Relaxed structures from a DFT study of interstitial Ti in GaN (P63mc)

They can include metastable forms and reference structures, such as a clean host or a free molecule. Learned potentials proposed many of the starting structures, and made any amorphous part.

A periodic cell (Ga150N150Ti, charge +2, net moment 2 μB), relaxed in DD-r2SCAN (18.4% exact exchange):
301
Lattice="15.8551 0 0 -7.9275 13.7309 0 0 0 15.4707" pbc="T T T"
Ga 0.003 1.826 0.006
Ga 3.172 1.83 0.002
Ga 6.34 1.83 0.002
Ga 9.508 1.826 0.006
Ga 12.683 1.826 0.011
Ga -1.584 4.576 0.019
Ga 1.591 4.576 0.006
Ga 4.756 4.577 0
Ga 7.921 4.576 0.006
Ga 11.095 4.576 0.019
Ga -3.172 7.326 0.019
Ga 0.004 7.326 0.011
Ga 9.508 7.326 0.011
Ga -4.759 10.075 0.006
Ga -1.584 10.075 0.006
Ga -6.342 12.816 0
Ga -3.172 12.818 0.002
Ga -0.001 12.816 0
N 0.003 1.832 1.949
N 3.171 1.83 1.946
N 6.34 1.83 1.946
N 9.509 1.832 1.949
N 1.586 4.573 1.949
N 4.756 4.576 1.944
N 7.926 4.573 1.949
N 3.174 7.325 1.937
N 6.338 7.325 1.937
N -4.755 10.072 1.949
N -1.589 10.072 1.949
N 1.588 10.071 1.937
N 4.756 10.069 1.94
N 7.923 10.071 1.937
N -6.342 12.816 1.944
N -3.172 12.817 1.946
N -0.002 12.816 1.944
N 3.17 12.811 1.937
N 6.341 12.811 1.937
N 12.683 1.829 1.958
N -1.587 4.578 1.968
N 11.099 4.578 1.968
N -3.172 7.322 1.968
N 0.001 7.324 1.958
N 9.511 7.324 1.958
Ga 1.589 0.914 2.578
Ga 4.756 0.915 2.577
Ga 7.922 0.914 2.578
Ga 11.088 0.906 2.564
Ga 14.278 0.906 2.564
Ga 0.005 3.658 2.582
Ga 3.174 3.659 2.578
Ga 6.338 3.659 2.578
Ga 9.506 3.658 2.582
Ga 12.683 3.657 2.586
Ga -1.582 6.41 2.586
Ga 1.598 6.404 2.564
Ga 4.756 6.407 2.57
Ga 7.913 6.404 2.564
Ga 11.093 6.41 2.586
Ga -3.172 9.161 2.582
Ga 0.003 9.167 2.564
Ga 3.172 9.155 2.57
Ga 6.339 9.155 2.57
Ga 9.509 9.167 2.564
Ga -4.757 11.905 2.578
Ga -1.587 11.905 2.578
Ga 1.584 11.901 2.57
Ga 4.756 11.898 2.57
Ga 7.928 11.901 2.57
N 1.587 0.916 4.524
N 4.756 0.915 4.523
N 7.925 0.916 4.524
N 11.082 0.902 4.508
N 14.284 0.902 4.508
N -0.001 3.662 4.536
N 3.171 3.66 4.524
N 6.34 3.66 4.524
N 9.512 3.662 4.536
N 1.605 6.401 4.508
N 4.756 6.404 4.515
N 7.907 6.401 4.508
N -3.172 9.154 4.536
N 0.003 9.174 4.508
N 3.171 9.154 4.517
N 6.341 9.154 4.517
N 9.508 9.174 4.508
N -4.756 11.902 4.524
N -1.588 11.902 4.524
N 1.582 11.902 4.515
N 4.756 11.899 4.517
N 7.93 11.902 4.515
N 12.683 3.648 4.556
N -1.575 6.414 4.556
N 11.086 6.414 4.556
Ga 12.683 1.774 5.086
Ga -1.578 4.572 5.146
Ga 11.09 4.572 5.146
Ga -3.172 7.332 5.146
Ga 3.183 7.327 5.146
Ga 6.328 7.327 5.146
Ga 0.048 7.352 5.086
Ga 9.463 7.352 5.086
Ga 1.594 10.079 5.146
Ga 4.756 10.069 5.148
Ga 7.917 10.079 5.146
Ga 3.167 12.803 5.146
Ga 6.345 12.803 5.146
Ga 0.004 1.823 5.152
Ga 3.173 1.829 5.154
Ga 6.339 1.829 5.154
Ga 9.507 1.823 5.152
Ga 1.594 4.576 5.152
Ga 4.756 4.577 5.152
Ga 7.918 4.576 5.152
Ga -4.761 10.077 5.152
Ga -1.582 10.077 5.152
Ga -6.343 12.816 5.152
Ga -3.172 12.819 5.154
Ga -0.001 12.816 5.152
N 12.683 1.674 7.041
N 0.135 7.402 7.041
N 9.376 7.402 7.041
N -0.006 1.831 7.103
N 3.17 1.831 7.1
N 6.341 1.831 7.1
N 9.518 1.831 7.103
N -1.606 4.588 7.138
N 1.582 4.582 7.103
N 4.756 4.578 7.099
N 7.93 4.582 7.103
N 11.117 4.588 7.138
N -3.172 7.301 7.138
N 3.194 7.331 7.092
N 6.318 7.331 7.092
N -4.76 10.065 7.103
N -1.584 10.065 7.103
N 1.603 10.086 7.092
N 4.756 10.069 7.094
N 7.909 10.086 7.092
N -6.343 12.815 7.099
N -3.172 12.816 7.1
N 0 12.815 7.099
N 3.165 12.792 7.092
N 6.346 12.792 7.092
Ga 12.683 3.407 7.578
Ga -1.366 6.535 7.578
Ga 10.878 6.535 7.578
Ga 1.593 0.913 7.734
Ga 4.756 0.915 7.735
Ga 7.918 0.912 7.734
Ga 11.061 0.858 7.738
Ga 14.305 0.858 7.738
Ga 0.018 3.651 7.747
Ga 3.177 3.656 7.734
Ga 6.335 3.656 7.734
Ga 9.494 3.651 7.747
Ga 1.652 6.405 7.738
Ga 4.756 6.406 7.736
Ga 7.859 6.405 7.738
Ga -3.172 9.175 7.747
Ga 0.03 9.214 7.738
Ga 3.179 9.159 7.732
Ga 6.333 9.159 7.731
Ga 9.481 9.214 7.738
Ga -4.756 11.909 7.734
Ga -1.588 11.909 7.734
Ga 1.583 11.901 7.736
Ga 4.756 11.89 7.732
Ga 7.929 11.901 7.736
Ti -3.172 5.492 8.614
N 1.589 0.912 9.677
N 4.756 0.915 9.678
N 7.922 0.912 9.677
N 11.096 0.916 9.677
N 14.27 0.916 9.677
N 0.027 3.646 9.688
N 9.485 3.646 9.688
N 3.175 3.659 9.677
N 6.336 3.659 9.677
N 12.683 3.663 9.676
N -1.587 6.407 9.676
N 1.585 6.406 9.677
N 4.756 6.407 9.68
N 7.927 6.406 9.677
N 11.099 6.407 9.676
N -3.172 9.186 9.688
N -0.002 9.155 9.677
N 3.17 9.154 9.676
N 6.342 9.154 9.676
N 9.514 9.155 9.677
N -4.758 11.906 9.677
N -1.586 11.906 9.677
N 1.584 11.901 9.68
N 4.756 11.901 9.676
N 7.928 11.901 9.68
Ga 0.013 1.809 10.326
Ga 3.174 1.829 10.317
Ga 6.337 1.829 10.317
Ga 9.498 1.809 10.325
Ga 12.683 1.805 10.327
Ga 1.611 4.576 10.326
Ga 4.756 4.576 10.316
Ga 7.901 4.576 10.325
Ga 0.022 7.336 10.327
Ga 3.177 7.328 10.319
Ga 6.334 7.328 10.319
Ga 9.49 7.336 10.327
Ga -4.77 10.092 10.325
Ga -1.574 10.092 10.325
Ga 1.593 10.073 10.319
Ga 4.756 10.069 10.313
Ga 7.919 10.073 10.319
Ga -6.342 12.816 10.316
Ga -3.172 12.82 10.317
Ga -0.001 12.816 10.316
Ga 3.171 12.807 10.319
Ga 6.341 12.807 10.319
Ga -1.492 4.523 10.405
Ga 11.003 4.522 10.405
Ga -3.172 7.432 10.405
N -0.001 1.83 12.264
N 3.17 1.831 12.258
N 6.342 1.831 12.258
N 9.512 1.83 12.264
N 12.683 1.835 12.26
N -1.58 4.574 12.3
N 1.585 4.577 12.264
N 4.756 4.577 12.258
N 7.926 4.577 12.264
N 11.092 4.574 12.3
N -3.172 7.33 12.3
N -0.004 7.321 12.26
N 3.169 7.323 12.258
N 6.343 7.323 12.258
N 9.516 7.321 12.26
N -4.758 10.07 12.264
N -1.586 10.07 12.264
N 1.584 10.068 12.258
N 4.756 10.069 12.254
N 7.928 10.068 12.258
N -6.343 12.816 12.258
N -3.172 12.815 12.258
N -0.001 12.816 12.258
N 3.171 12.817 12.258
N 6.341 12.817 12.258
Ga 1.59 0.912 12.898
Ga 4.756 0.915 12.895
Ga 7.922 0.912 12.898
Ga 11.095 0.911 12.901
Ga 14.271 0.911 12.901
Ga 0.02 3.65 12.924
Ga 9.492 3.65 12.924
Ga 3.176 3.659 12.898
Ga 6.336 3.659 12.898
Ga 12.683 3.651 12.925
Ga -1.577 6.413 12.925
Ga 1.59 6.408 12.901
Ga 4.756 6.406 12.893
Ga 7.922 6.408 12.901
Ga 11.089 6.413 12.925
Ga -3.172 9.177 12.924
Ga 0.001 9.158 12.901
Ga 3.172 9.155 12.892
Ga 6.339 9.155 12.892
Ga 9.51 9.158 12.901
Ga -4.758 11.906 12.898
Ga -1.586 11.906 12.898
Ga 1.583 11.901 12.893
Ga 4.756 11.898 12.892
Ga 7.928 11.901 12.893
N 1.586 0.916 14.839
N 4.756 0.915 14.837
N 7.926 0.916 14.839
N 11.098 0.917 14.842
N 14.268 0.917 14.842
N 3.171 3.661 14.839
N 6.341 3.661 14.839
N 1.583 6.407 14.842
N 4.756 6.406 14.834
N 7.929 6.407 14.842
N -0.002 9.153 14.842
N 3.171 9.154 14.833
N 6.341 9.154 14.833
N 9.514 9.153 14.842
N -4.757 11.901 14.839
N -1.587 11.901 14.839
N 1.583 11.901 14.834
N 4.756 11.9 14.833
N 7.928 11.901 14.834
N 0 3.661 14.855
N 9.512 3.661 14.855
N 12.683 3.662 14.858
N -1.587 6.408 14.858
N 11.098 6.408 14.858
N -3.172 9.155 14.855
Ga 3.174 7.325 15.466
Ga 6.338 7.325 15.466
Ga 1.588 10.071 15.466
Ga 4.756 10.069 15.467
Ga 7.923 10.071 15.466
Ga 3.17 12.811 15.466
Ga 6.341 12.811 15.466

A periodic cell (Ga150N150Ti, charge +3, net moment 1 μB), relaxed in r2SCAN:
301
Lattice="15.919 0 0 -7.9595 13.7863 0 0 0 15.5531" pbc="T T T"
Ga 0.002 1.834 0
Ga 3.183 1.838 0
Ga 6.362 1.837 0.004
Ga 9.546 1.825 0.011
Ga 12.734 1.825 0.011
Ga -1.583 4.59 0.022
Ga 1.596 4.596 0
Ga 4.771 4.596 -0.001
Ga 7.943 4.592 0.01
Ga 11.138 4.595 0.033
Ga -3.186 7.357 0.033
Ga 0.01 7.36 0.011
Ga 9.542 7.358 0.024
Ga -4.781 10.126 0.01
Ga -1.583 10.121 0.011
Ga -6.371 12.871 -0.001
Ga -3.185 12.872 0.004
Ga -0.001 12.867 0.002
N 3.185 7.356 1.943
N 6.355 7.359 1.941
N 1.595 10.112 1.947
N 4.774 10.111 1.947
N 7.947 10.117 1.941
N 3.183 12.863 1.947
N 6.365 12.865 1.943
N 0.003 1.837 1.952
N 3.185 1.837 1.953
N 6.367 1.836 1.956
N 9.549 1.832 1.96
N 12.735 1.83 1.963
N -1.585 4.591 1.973
N 1.594 4.593 1.952
N 4.775 4.595 1.952
N 7.953 4.587 1.958
N 11.144 4.601 2.007
N -3.189 7.349 2.007
N 0.007 7.357 1.963
N 9.548 7.355 1.996
N -4.772 10.12 1.958
N -1.588 10.115 1.96
N -6.368 12.868 1.952
N -3.183 12.869 1.956
N 0 12.867 1.954
Ga 1.597 0.917 2.588
Ga 4.775 0.919 2.591
Ga 7.952 0.914 2.593
Ga 11.136 0.905 2.583
Ga 14.338 0.907 2.577
Ga 0.015 3.667 2.591
Ga 3.188 3.672 2.588
Ga 6.357 3.669 2.593
Ga 9.532 3.662 2.585
Ga 12.75 3.659 2.581
Ga -1.57 6.429 2.581
Ga 1.608 6.429 2.577
Ga 4.769 6.432 2.582
Ga 7.924 6.423 2.56
Ga 11.133 6.439 2.607
Ga -3.181 9.214 2.585
Ga 0.008 9.204 2.583
Ga 3.185 9.192 2.583
Ga 6.361 9.194 2.584
Ga 9.543 9.227 2.56
Ga 1.592 11.948 2.585
Ga 4.775 11.946 2.583
Ga -4.775 11.961 2.593
Ga -1.591 11.957 2.593
Ga 7.957 11.954 2.582
N 1.598 0.917 4.544
N 4.777 0.918 4.546
N 7.956 0.916 4.549
N 11.133 0.907 4.538
N 14.346 0.904 4.531
N 3.188 3.672 4.544
N 6.367 3.671 4.549
N 1.614 6.424 4.531
N 4.768 6.427 4.536
N 7.905 6.413 4.509
N 0.005 9.206 4.538
N 3.185 9.19 4.539
N 6.368 9.19 4.542
N 9.542 9.248 4.509
N 1.59 11.949 4.539
N 4.777 11.947 4.539
N -4.772 11.95 4.549
N -1.591 11.953 4.549
N 7.961 11.957 4.536
N 12.761 3.646 4.555
N 0.01 3.67 4.553
N 9.539 3.661 4.551
N -1.553 6.426 4.555
N -3.176 9.209 4.551
N 11.126 6.443 4.713
Ga 9.391 7.445 5.049
Ga 12.745 1.772 5.129
Ga 11.151 4.493 5.11
Ga -3.092 7.397 5.11
Ga 0.062 7.377 5.129
Ga 0.011 1.826 5.177
Ga 3.188 1.835 5.181
Ga 6.363 1.834 5.185
Ga 9.542 1.814 5.186
Ga -1.568 4.581 5.163
Ga 1.608 4.591 5.177
Ga 4.775 4.593 5.181
Ga 7.945 4.588 5.183
Ga 3.195 7.356 5.175
Ga 6.332 7.356 5.18
Ga -4.777 10.125 5.183
Ga -1.576 10.13 5.186
Ga 1.604 10.119 5.176
Ga 4.774 10.111 5.177
Ga 7.939 10.138 5.18
Ga -6.366 12.869 5.181
Ga -3.182 12.873 5.185
Ga 0.002 12.866 5.182
Ga 3.182 12.852 5.176
Ga 6.37 12.855 5.175
Ga 10.998 6.517 6.917
N 9.415 7.431 7.032
N 12.744 1.718 7.091
N -0.001 1.836 7.136
N 3.186 1.837 7.135
N 6.371 1.838 7.139
N 9.56 1.844 7.144
N 1.593 4.597 7.136
N 4.782 4.595 7.136
N 7.982 4.598 7.141
N 0.108 7.405 7.091
N 3.207 7.358 7.13
N 6.359 7.352 7.134
N -4.767 10.089 7.141
N -1.593 10.099 7.144
N 1.605 10.119 7.132
N 4.779 10.108 7.131
N 7.956 10.118 7.134
N 6.375 12.844 7.13
N -6.364 12.861 7.136
N -3.183 12.864 7.139
N 0.002 12.866 7.137
N 3.182 12.85 7.132
N -1.606 4.603 7.157
N 11.203 4.584 7.168
N -3.144 7.307 7.168
Ga 12.795 3.467 7.654
Ga -1.381 6.486 7.654
Ga 1.604 0.913 7.774
Ga 4.777 0.918 7.777
Ga 7.952 0.915 7.777
Ga 11.118 0.875 7.778
Ga 14.365 0.865 7.775
Ga 0.031 3.658 7.784
Ga 3.195 3.668 7.774
Ga 6.367 3.671 7.777
Ga 9.543 3.665 7.803
Ga 1.657 6.428 7.775
Ga 4.781 6.43 7.779
Ga 7.924 6.428 7.782
Ga -3.179 9.203 7.803
Ga 0.025 9.235 7.778
Ga 3.193 9.194 7.773
Ga 6.365 9.192 7.774
Ga 9.538 9.224 7.782
Ga 1.592 11.948 7.778
Ga 4.777 11.938 7.773
Ga 7.965 11.945 7.779
Ga -4.771 11.951 7.777
Ga -1.592 11.956 7.777
Ti 12.414 5.7 8.745
N 1.589 0.921 9.725
N 4.771 0.921 9.728
N 7.95 0.915 9.728
N 11.139 0.929 9.728
N 14.319 0.936 9.724
N 0.004 3.674 9.733
N 3.181 3.677 9.725
N 6.361 3.677 9.729
N 12.708 3.756 9.673
N -1.675 6.417 9.673
N 1.574 6.432 9.724
N 4.772 6.433 9.73
N 7.97 6.431 9.73
N -0.011 9.189 9.728
N 3.18 9.19 9.725
N 6.369 9.19 9.726
N 9.559 9.182 9.73
N 1.589 11.949 9.73
N -4.78 11.953 9.729
N -1.594 11.958 9.728
N 4.774 11.951 9.725
N 7.958 11.951 9.73
N 9.52 3.659 9.751
N -3.185 9.227 9.751
N 11.173 6.416 9.885
Ga 0.009 1.826 10.378
Ga 3.183 1.838 10.372
Ga 6.358 1.837 10.374
Ga 9.526 1.806 10.388
Ga 12.728 1.82 10.371
Ga -1.537 4.563 10.432
Ga 1.606 4.594 10.378
Ga 4.769 4.595 10.372
Ga 7.926 4.596 10.392
Ga 0.011 7.368 10.371
Ga 3.184 7.358 10.372
Ga 6.359 7.358 10.375
Ga 9.515 7.373 10.404
Ga -4.793 10.139 10.392
Ga -1.577 10.148 10.388
Ga 1.599 10.113 10.373
Ga 4.774 10.11 10.367
Ga 7.951 10.115 10.375
Ga -6.371 12.873 10.372
Ga -3.188 12.876 10.374
Ga -0.002 12.868 10.373
Ga 3.184 12.859 10.373
Ga 6.363 12.864 10.372
Ga 11.027 4.478 10.547
Ga -3.141 7.512 10.547
N -0.004 1.842 12.323
N 3.18 1.84 12.32
N 6.365 1.839 12.323
N 9.546 1.839 12.333
N 12.731 1.856 12.311
N -1.6 4.6 12.348
N 1.587 4.597 12.323
N 4.771 4.596 12.32
N 7.957 4.597 12.339
N -0.018 7.347 12.311
N 3.177 7.353 12.318
N 6.367 7.352 12.322
N 9.549 7.354 12.345
N -4.778 10.111 12.339
N -1.595 10.114 12.333
N 1.587 10.109 12.32
N 4.773 10.111 12.315
N 7.96 10.111 12.322
N -6.371 12.871 12.32
N -3.186 12.869 12.323
N -0.002 12.868 12.322
N 3.182 12.872 12.32
N 6.363 12.873 12.318
N 11.131 4.581 12.42
N -3.177 7.37 12.42
Ga 1.593 0.919 12.964
Ga 4.771 0.921 12.964
Ga 7.948 0.914 12.97
Ga 11.138 0.916 12.968
Ga 14.328 0.918 12.962
Ga 0.013 3.668 12.98
Ga 3.184 3.674 12.964
Ga 6.354 3.673 12.968
Ga 9.513 3.654 13.023
Ga 12.743 3.664 13.017
Ga -1.577 6.433 13.017
Ga 1.593 6.433 12.962
Ga 4.77 6.432 12.959
Ga 7.947 6.435 12.983
Ga 11.125 6.444 13.015
Ga -3.184 9.234 13.023
Ga 0 9.196 12.968
Ga 3.183 9.193 12.96
Ga 6.362 9.194 12.958
Ga 9.544 9.2 12.983
Ga 1.589 11.949 12.962
Ga 4.773 11.947 12.96
Ga -4.78 11.961 12.968
Ga -1.593 11.96 12.97
Ga 7.958 11.953 12.959
N 1.59 0.921 14.913
N 4.773 0.92 14.914
N 7.956 0.919 14.918
N 11.143 0.921 14.916
N 14.323 0.923 14.911
N -0.002 3.677 14.922
N 3.181 3.676 14.913
N 6.362 3.675 14.916
N 1.587 6.435 14.911
N 4.771 6.432 14.908
N 7.959 6.435 14.933
N -0.002 9.19 14.916
N 3.182 9.192 14.908
N 6.363 9.193 14.906
N 9.55 9.191 14.933
N 1.589 11.949 14.911
N 4.774 11.948 14.908
N -4.777 11.953 14.916
N -1.594 11.951 14.918
N 7.959 11.952 14.908
N 9.547 3.674 14.957
N 12.734 3.677 14.954
N -1.594 6.434 14.954
N 11.14 6.435 14.958
N -3.184 9.195 14.957
Ga 3.184 7.356 15.545
Ga 6.354 7.359 15.545
Ga 1.596 10.113 15.548
Ga 4.772 10.112 15.548
Ga 7.947 10.118 15.545
Ga 3.183 12.862 15.548
Ga 6.365 12.865 15.545

A periodic cell (Ga150N150Ti, charge +2, net moment 2 μB), relaxed in r2SCAN:
301
Lattice="15.919 0 0 -7.9595 13.7863 0 0 0 15.5531" pbc="T T T"
Ga 0.003 1.833 0.007
Ga 3.185 1.837 0.003
Ga 6.365 1.837 0.003
Ga 9.547 1.833 0.007
Ga 12.734 1.833 0.011
Ga -1.59 4.594 0.019
Ga 1.598 4.595 0.007
Ga 4.775 4.595 0.001
Ga 7.952 4.595 0.007
Ga 11.14 4.594 0.019
Ga -3.185 7.356 0.019
Ga 0.004 7.355 0.011
Ga 9.546 7.355 0.011
Ga -4.779 10.116 0.007
Ga -1.59 10.116 0.007
Ga -6.368 12.867 0.001
Ga -3.185 12.869 0.003
Ga -0.001 12.867 0.001
N 3.187 7.355 1.947
N 6.363 7.355 1.947
N 1.595 10.112 1.947
N 4.775 10.11 1.949
N 7.955 10.112 1.947
N 3.183 12.863 1.947
N 6.367 12.863 1.947
N 0.003 1.839 1.958
N 3.184 1.838 1.955
N 6.366 1.838 1.955
N 9.547 1.839 1.958
N 12.734 1.836 1.966
N -1.593 4.596 1.976
N 1.593 4.592 1.958
N 4.775 4.595 1.954
N 7.957 4.592 1.958
N 11.143 4.596 1.976
N -3.185 7.352 1.976
N 0.001 7.354 1.966
N 9.549 7.354 1.966
N -4.774 10.113 1.958
N -1.595 10.113 1.958
N -6.368 12.868 1.954
N -3.185 12.868 1.955
N -0.002 12.868 1.954
Ga 1.596 0.917 2.592
Ga 4.775 0.919 2.592
Ga 7.954 0.917 2.592
Ga 11.133 0.909 2.578
Ga 14.336 0.909 2.578
Ga 0.006 3.673 2.595
Ga 3.187 3.673 2.592
Ga 6.363 3.673 2.592
Ga 9.544 3.673 2.595
Ga 12.734 3.671 2.598
Ga -1.588 6.436 2.598
Ga 1.604 6.43 2.578
Ga 4.775 6.433 2.585
Ga 7.945 6.43 2.578
Ga 11.138 6.436 2.598
Ga -3.185 9.198 2.595
Ga 0.003 9.204 2.578
Ga 3.185 9.192 2.585
Ga 6.365 9.192 2.585
Ga 9.547 9.204 2.578
Ga 1.59 11.949 2.585
Ga 4.775 11.946 2.585
Ga 7.96 11.949 2.585
Ga -4.776 11.953 2.592
Ga -1.593 11.953 2.592
N 1.593 0.919 4.547
N 4.775 0.919 4.546
N 7.957 0.919 4.547
N 11.127 0.905 4.531
N 14.342 0.905 4.531
N 3.184 3.674 4.547
N 6.366 3.674 4.547
N 1.611 6.427 4.531
N 4.775 6.43 4.538
N 7.939 6.427 4.531
N 0.003 9.211 4.531
N 3.184 9.191 4.54
N 6.366 9.191 4.54
N 9.546 9.211 4.531
N 1.588 11.95 4.538
N 4.775 11.947 4.54
N 7.962 11.95 4.538
N -4.775 11.95 4.547
N -1.594 11.95 4.547
N 0 3.676 4.558
N 9.55 3.676 4.558
N 12.734 3.663 4.576
N -1.581 6.44 4.576
N 11.131 6.44 4.576
N -3.185 9.192 4.558
Ga 12.734 1.782 5.114
Ga 0.048 7.381 5.114
Ga 9.502 7.381 5.114
Ga 0.004 1.831 5.18
Ga 3.186 1.837 5.182
Ga 6.364 1.837 5.182
Ga 9.545 1.831 5.18
Ga -1.584 4.59 5.171
Ga 1.6 4.595 5.18
Ga 4.775 4.595 5.181
Ga 7.95 4.595 5.18
Ga 11.134 4.59 5.171
Ga -3.185 7.363 5.171
Ga 3.196 7.356 5.175
Ga 6.354 7.356 5.175
Ga -4.78 10.118 5.18
Ga -1.589 10.118 5.18
Ga 1.6 10.119 5.175
Ga 4.775 10.11 5.177
Ga 7.95 10.119 5.175
Ga -6.368 12.867 5.181
Ga -3.185 12.87 5.182
Ga -0.001 12.867 5.181
Ga 3.179 12.855 5.175
Ga 6.37 12.855 5.175
N 12.734 1.682 7.078
N -0.005 1.838 7.139
N 3.183 1.838 7.137
N 6.367 1.838 7.137
N 9.555 1.838 7.139
N 1.59 4.599 7.139
N 4.775 4.596 7.136
N 7.96 4.599 7.139
N 0.135 7.431 7.078
N 3.206 7.36 7.13
N 6.344 7.36 7.13
N 9.415 7.431 7.078
N -4.779 10.107 7.139
N -1.59 10.107 7.139
N 1.609 10.126 7.13
N 4.775 10.11 7.131
N 7.941 10.126 7.13
N 3.178 12.844 7.13
N 6.372 12.844 7.13
N -6.369 12.867 7.136
N -3.185 12.868 7.137
N 0 12.867 7.136
N -1.607 4.604 7.17
N 11.157 4.604 7.17
N -3.185 7.336 7.17
Ga 12.734 3.426 7.612
Ga -1.376 6.559 7.612
Ga 10.926 6.559 7.612
Ga 1.6 0.916 7.776
Ga 4.775 0.919 7.777
Ga 7.95 0.916 7.776
Ga 11.105 0.863 7.781
Ga 14.364 0.863 7.781
Ga 0.019 3.665 7.788
Ga 3.19 3.67 7.776
Ga 6.36 3.67 7.776
Ga 9.531 3.665 7.788
Ga 1.658 6.429 7.781
Ga 4.775 6.431 7.778
Ga 7.892 6.429 7.781
Ga -3.185 9.214 7.788
Ga 3.191 9.196 7.774
Ga 6.359 9.196 7.774
Ga 0.029 9.251 7.781
Ga 9.521 9.251 7.781
Ga 1.589 11.949 7.778
Ga 4.775 11.939 7.774
Ga 7.961 11.949 7.778
Ga -4.775 11.957 7.776
Ga -1.594 11.957 7.776
Ti -3.185 5.515 8.674
N 1.596 0.916 9.728
N 4.775 0.919 9.729
N 7.954 0.916 9.728
N 11.141 0.92 9.728
N 14.328 0.92 9.728
N 0.028 3.66 9.738
N 3.188 3.674 9.728
N 6.362 3.674 9.728
N 9.522 3.66 9.738
N 12.734 3.68 9.732
N -1.596 6.432 9.732
N 1.591 6.432 9.728
N 4.775 6.432 9.73
N 7.959 6.432 9.728
N 11.146 6.432 9.732
N -3.185 9.224 9.738
N -0.002 9.192 9.728
N 3.182 9.191 9.727
N 6.367 9.191 9.727
N 9.552 9.192 9.728
N 1.59 11.949 9.73
N 4.775 11.949 9.727
N 7.96 11.949 9.73
N -4.777 11.954 9.728
N -1.592 11.954 9.728
Ga 0.013 1.816 10.382
Ga 3.187 1.836 10.373
Ga 6.363 1.836 10.373
Ga 9.537 1.816 10.382
Ga 12.734 1.812 10.383
Ga 1.618 4.595 10.382
Ga 4.775 4.595 10.373
Ga 7.932 4.595 10.382
Ga 0.022 7.366 10.383
Ga 3.19 7.358 10.375
Ga 6.36 7.358 10.375
Ga 9.528 7.366 10.383
Ga -4.789 10.134 10.382
Ga -1.58 10.134 10.382
Ga 1.599 10.114 10.375
Ga 4.775 10.11 10.369
Ga 7.951 10.114 10.375
Ga -6.368 12.868 10.373
Ga -3.185 12.872 10.373
Ga -0.001 12.868 10.373
Ga 3.184 12.859 10.375
Ga 6.366 12.859 10.375
Ga -1.496 4.54 10.464
Ga 11.046 4.54 10.464
Ga -3.185 7.465 10.464
N 0 1.837 12.329
N 3.183 1.838 12.323
N 6.367 1.838 12.323
N 9.55 1.837 12.329
N 12.734 1.841 12.324
N 1.592 4.596 12.329
N 4.775 4.595 12.322
N 7.958 4.596 12.329
N -0.004 7.351 12.324
N 3.182 7.353 12.323
N 6.368 7.353 12.323
N 9.553 7.351 12.324
N -4.777 10.111 12.329
N -1.592 10.111 12.329
N 1.59 10.109 12.323
N 4.775 10.11 12.318
N 7.96 10.109 12.323
N -6.368 12.867 12.322
N -3.185 12.867 12.323
N -0.001 12.867 12.322
N 3.183 12.868 12.323
N 6.366 12.868 12.323
N -1.586 4.592 12.367
N 11.136 4.592 12.367
N -3.185 7.36 12.367
Ga 1.596 0.916 12.968
Ga 4.775 0.919 12.965
Ga 7.954 0.916 12.968
Ga 11.14 0.915 12.971
Ga 14.329 0.915 12.971
Ga 0.02 3.664 12.994
Ga 3.189 3.674 12.968
Ga 6.361 3.674 12.968
Ga 9.529 3.664 12.994
Ga 12.734 3.665 12.994
Ga -1.583 6.439 12.994
Ga 1.596 6.433 12.971
Ga 4.775 6.432 12.963
Ga 7.954 6.433 12.971
Ga 11.133 6.439 12.994
Ga -3.185 9.215 12.994
Ga 0.002 9.195 12.971
Ga 3.185 9.192 12.962
Ga 6.365 9.192 12.962
Ga 9.548 9.195 12.971
Ga 1.59 11.949 12.963
Ga 4.775 11.946 12.962
Ga 7.96 11.949 12.963
Ga -4.777 11.954 12.968
Ga -1.592 11.954 12.968
N 1.592 0.919 14.917
N 4.775 0.919 14.915
N 7.958 0.919 14.917
N 11.143 0.921 14.92
N 14.326 0.921 14.92
N 0.001 3.676 14.934
N 3.184 3.675 14.917
N 6.366 3.675 14.917
N 9.549 3.676 14.934
N 12.734 3.677 14.936
N -1.593 6.434 14.936
N 1.59 6.433 14.92
N 4.775 6.432 14.912
N 7.96 6.433 14.92
N 11.143 6.434 14.936
N -3.185 9.193 14.934
N -0.002 9.19 14.92
N 3.184 9.191 14.911
N 6.366 9.191 14.911
N 9.552 9.19 14.92
N -4.776 11.949 14.917
N -1.593 11.949 14.917
N 1.59 11.949 14.912
N 4.775 11.947 14.911
N 7.96 11.949 14.912
Ga 3.187 7.355 15.549
Ga 6.363 7.355 15.549
Ga 1.595 10.112 15.549
Ga 7.955 10.112 15.549
Ga 3.183 12.863 15.549
Ga 6.367 12.863 15.549
Ga 4.775 10.11 15.55
